Relaxed structures: Pnma BaCl2(101) on Pnma SrCaGe(101)

1 cell of BaCl2(101) on 1 of SrCaGe(101), with [010] along [010]; the film is strained by +4.6% and −0.5% in the plane and −1.9% along its normal. The learned potential PET-MAD placed the film on the substrate, for up to three pairs of terminations. DFT then relaxed up to 6 Å on each side of the interface, with the rest of the substrate held and the rest of the film rigid, and the same atoms of each slab alone.

The interface (12 Ba, 16 Ca, 24 Cl, 16 Ge and 16 Sr atoms), relaxed in r2SCAN+rVV10:
84
Lattice="4.9227 0 0 0 12.1871 0 0 0 56" pbc="T T F"
Sr 3.701 10.881 6.98
Ge 1.232 0.916 7.469
Sr 1.228 4.001 7.475
Ca 3.688 7.086 7.798
Ge 1.225 8.584 8.363
Ca 3.694 1.687 8.808
Ca 1.236 11.292 9.727
Ge 3.69 4.643 9.783
Ca 1.23 6.311 10.434
Sr 3.693 8.887 11.006
Sr 1.232 2.481 11.216
Ge 3.694 12.121 11.335
Sr 3.692 5.256 13.138
Ge 1.231 7.857 13.158
Sr 1.231 11.118 13.399
Ca 3.692 1.522 13.868
Ge 1.231 3.21 14.441
Ca 3.692 8.628 14.766
Ca 1.231 6.03 15.655
Ge 3.692 11.447 15.979
Ca 1.231 0.948 16.553
Sr 3.692 3.54 17.022
Ge 3.692 6.8 17.263
Sr 1.231 9.402 17.283
Ge 1.231 2.489 19.208
Sr 3.692 12.074 19.188
Sr 1.231 5.749 19.449
Ca 3.692 8.34 19.918
Ge 1.231 10.028 20.492
Ca 3.692 3.259 20.816
Ca 1.231 0.661 21.705
Ge 3.692 6.078 22.03
Ca 1.231 7.766 22.603
Sr 3.692 10.358 23.073
Ge 3.692 1.431 23.313
Sr 1.231 4.033 23.333
Sr 3.68 6.785 25.23
Ge 1.255 9.382 25.184
Sr 1.248 0.38 25.489
Ca 3.684 2.981 25.937
Ge 1.211 4.68 26.546
Ca 3.758 10.177 26.929
Ca 1.205 7.662 27.672
Ge 3.679 0.806 28.15
Ca 1.193 2.363 28.616
Sr 3.616 5.13 28.849
Ge 3.645 8.197 29.172
Sr 1.759 11.048 29.872
Cl 1.118 4.487 30.564
Ba 0.889 7.66 31.706
Cl 3.231 9.756 32.278
Cl 1.019 0.415 32.719
Cl 3.447 5.7 33.056
Ba 0.972 3.424 33.352
Ba 3.446 11.528 34.65
Cl 0.855 8.836 34.792
Cl 3.431 2.52 35.093
Cl 0.934 5.29 35.694
Ba 3.377 7.149 36.057
Cl 0.971 0.176 36.392
Cl 3.396 9.928 37.363
Ba 0.935 2.941 37.709
Cl 3.395 4.807 38.155
Cl 0.934 7.568 38.663
Cl 3.396 1.18 38.983
Ba 0.935 10.713 39.069
Ba 3.396 6.586 40.631
Cl 0.931 3.933 40.719
Cl 3.396 9.733 41.041
Cl 0.933 0.303 41.545
Ba 3.394 2.169 41.993
Cl 0.934 7.368 42.338
Cl 3.396 4.955 43.267
Ba 0.93 10.149 43.524
Cl 3.393 11.999 44.019
Cl 0.931 2.539 44.703
Cl 3.394 8.379 44.834
Ba 0.934 5.742 45.159
Ba 3.39 1.562 46.504
Cl 0.931 11.24 46.468
Cl 3.398 4.607 46.826
Cl 0.933 7.687 47.724
Ba 3.392 9.525 47.667
Cl 3.401 0.008 49.019

The strained slab of Pnma BaCl2(101) alone (12 Ba and 24 Cl atoms), relaxed in r2SCAN+rVV10:
36
Lattice="4.9227 0 0 0 12.1871 0 0 0 32" pbc="T T F"
Cl 0.933 5.171 6.856
Ba 0.926 7.839 8.175
Cl 3.388 9.665 8.164
Cl 0.929 0.569 9.038
Ba 0.929 3.613 9.353
Cl 3.391 6.114 9.384
Ba 3.39 11.626 10.695
Cl 0.929 8.987 11.013
Cl 3.39 2.65 11.135
Cl 0.929 5.368 11.836
Ba 3.389 7.217 12.322
Cl 0.93 0.234 12.57
Cl 3.392 9.999 13.514
Ba 0.931 3.013 13.86
Cl 3.391 4.879 14.307
Cl 0.93 7.639 14.814
Cl 3.392 1.252 15.134
Ba 0.931 10.785 15.22
Ba 3.392 6.658 16.782
Cl 0.927 4.004 16.871
Cl 3.391 9.804 17.193
Cl 0.929 0.375 17.697
Ba 3.39 2.241 18.144
Cl 0.93 7.44 18.489
Cl 3.392 5.026 19.418
Ba 0.926 10.221 19.675
Cl 3.389 12.07 20.17
Cl 0.927 2.61 20.854
Cl 3.39 8.45 20.985
Ba 0.93 5.813 21.31
Cl 0.927 11.312 22.619
Ba 3.386 1.634 22.655
Cl 3.394 4.679 22.977
Ba 3.388 9.596 23.818
Cl 0.929 7.758 23.875
Cl 3.397 0.079 25.17

The interface (12 Ba, 16 Ca, 24 Cl, 16 Ge and 16 Sr atoms), relaxed in r2SCAN+rVV10:
84
Lattice="4.9227 0 0 0 12.1871 0 0 0 56" pbc="T T F"
Sr 3.701 10.881 6.785
Ge 1.232 0.916 7.273
Sr 1.228 4.001 7.28
Ca 3.688 7.086 7.603
Ge 1.225 8.584 8.167
Ca 3.694 1.687 8.613
Ca 1.236 11.292 9.532
Ge 3.69 4.643 9.588
Ca 1.23 6.311 10.239
Sr 3.693 8.887 10.811
Sr 1.232 2.481 11.021
Ge 3.694 12.121 11.14
Sr 3.692 5.256 12.943
Ge 1.231 7.857 12.963
Sr 1.231 11.118 13.203
Ca 3.692 1.522 13.672
Ge 1.231 3.21 14.246
Ca 3.692 8.628 14.57
Ca 1.231 6.03 15.46
Ge 3.692 11.447 15.784
Ca 1.231 0.948 16.358
Sr 3.692 3.54 16.827
Ge 3.692 6.8 17.067
Sr 1.231 9.402 17.088
Ge 1.231 2.489 19.013
Sr 3.692 12.074 18.993
Sr 1.231 5.749 19.253
Ca 3.692 8.34 19.723
Ge 1.231 10.028 20.296
Ca 3.692 3.259 20.621
Ca 1.231 0.661 21.51
Ge 3.692 6.078 21.834
Ca 1.231 7.766 22.408
Sr 3.692 10.358 22.877
Ge 3.692 1.431 23.118
Sr 1.231 4.033 23.138
Ge 1.258 9.359 24.974
Sr 3.692 6.739 25.079
Sr 1.241 0.433 25.245
Ca 3.656 2.993 25.888
Ge 1.2 4.623 26.472
Ca 3.731 10.138 26.481
Ca 1.23 7.469 27.463
Ge 3.593 0.675 27.965
Ca 1.094 2.331 28.472
Ge 3.746 8.352 28.793
Sr 1.34 10.556 28.856
Sr 3.462 5.299 29.138
Cl 0.054 3.467 30.849
Ba 4.035 0.545 31.44
Cl 1.825 6.281 31.693
Cl 1.574 10.513 31.657
Ba 4.16 8.313 32.124
Cl 1.652 1.49 33.023
Cl 4.063 10.975 33.943
Ba 1.628 4.333 34.153
Cl 4.112 6.131 34.415
Cl 1.62 8.693 35.166
Cl 4.096 2.582 35.366
Ba 1.609 11.831 35.533
Ba 4.087 7.848 37.043
Cl 1.622 5.195 37.131
Cl 4.086 10.995 37.453
Cl 1.624 1.565 37.957
Ba 4.085 3.431 38.404
Cl 1.625 8.63 38.75
Cl 4.087 6.217 39.679
Ba 1.626 11.417 40.024
Cl 4.086 1.096 40.471
Cl 1.625 3.857 40.978
Cl 4.087 9.656 41.299
Ba 1.626 7.003 41.384
Cl 1.62 0.2 43.043
Ba 4.09 2.891 43.023
Cl 4.09 6.089 43.325
Cl 1.623 8.84 43.856
Ba 4.083 10.635 44.243
Cl 1.628 3.722 44.69
Cl 4.086 1.147 45.673
Ba 1.612 6.573 45.936
Cl 4.079 8.509 46.478
Cl 4.084 4.877 47.129
Ba 1.621 2.386 47.557
Cl 4.084 1.779 49.184

The strained slab of Pnma BaCl2(101) alone (12 Ba and 24 Cl atoms), relaxed in r2SCAN+rVV10:
36
Lattice="4.9227 0 0 0 12.1871 0 0 0 33.6" pbc="T T F"
Cl 1.614 0.951 6.875
Ba 4.075 0.307 8.461
Cl 1.608 10.021 8.89
Cl 1.609 6.375 9.543
Ba 4.067 8.304 10.073
Cl 1.613 1.562 10.347
Cl 4.074 11.158 11.317
Ba 1.612 4.255 11.779
Cl 4.073 6.043 12.158
Cl 1.615 8.786 12.669
Cl 4.074 2.488 12.963
Ba 1.613 11.996 12.981
Ba 4.076 7.883 14.622
Cl 1.611 5.23 14.71
Cl 4.076 11.03 15.032
Cl 1.614 1.601 15.536
Ba 4.074 3.466 15.983
Cl 1.614 8.665 16.329
Cl 4.077 6.252 17.258
Ba 1.616 11.452 17.603
Cl 4.075 1.131 18.05
Cl 1.614 3.892 18.558
Cl 4.076 9.691 18.878
Ba 1.616 7.038 18.963
Cl 1.61 0.235 20.622
Ba 4.08 2.926 20.602
Cl 4.08 6.124 20.904
Cl 1.613 8.875 21.435
Ba 4.072 10.67 21.822
Cl 1.618 3.757 22.269
Cl 4.076 1.182 23.252
Ba 1.602 6.608 23.515
Cl 4.068 8.544 24.057
Cl 4.074 4.912 24.708
Ba 1.61 2.421 25.136
Cl 4.074 1.814 26.764
